Relaxed structures from a DFT study of the gas-phase oxidative addition Rh(acac)(cod) + H2 → RhH2(acac)(cod); acac: acetylacetonate, cod: 1,5-cyclooctadiene

They can include metastable forms and fragments. Learned potentials proposed many of the starting structures.

A free molecule (13 C, 21 H, 2 O and 1 Rh atoms, singlet), relaxed in ωB97X-D3(BJ):
37
pbc="F F F"
Rh 0.337 0.418 -0.842
C -3.167 -1.631 -2.397
H -3.084 -1.266 -3.432
H -2.737 -2.644 -2.372
H -4.226 -1.676 -2.11
C -2.355 -0.727 -1.493
O -1.119 -0.689 -1.776
C -3.013 -0.033 -0.464
H -4.09 -0.178 -0.38
C -2.408 0.846 0.461
C -3.286 1.532 1.489
H -2.902 1.308 2.496
H -4.338 1.226 1.423
H -3.213 2.621 1.346
O -1.181 1.129 0.532
C 0.71 -1.108 1.003
H -0.332 -1.381 1.199
C 1.308 -1.635 -0.1
H 0.723 -2.325 -0.717
C 2.77 -1.493 -0.469
H 2.871 -1.784 -1.525
H 3.371 -2.219 0.109
C 3.352 -0.077 -0.287
H 3.747 0.05 0.732
H 4.219 0.029 -0.956
C 2.38 1.065 -0.574
H 2.634 1.688 -1.435
C 1.557 1.649 0.392
H 1.22 2.674 0.204
C 1.431 1.213 1.837
H 0.486 1.629 2.212
H 2.24 1.681 2.429
C 1.431 -0.312 2.073
H 0.949 -0.512 3.042
H 2.46 -0.689 2.168
H 1.196 0.022 -2.041
H 0.058 1.599 -1.778
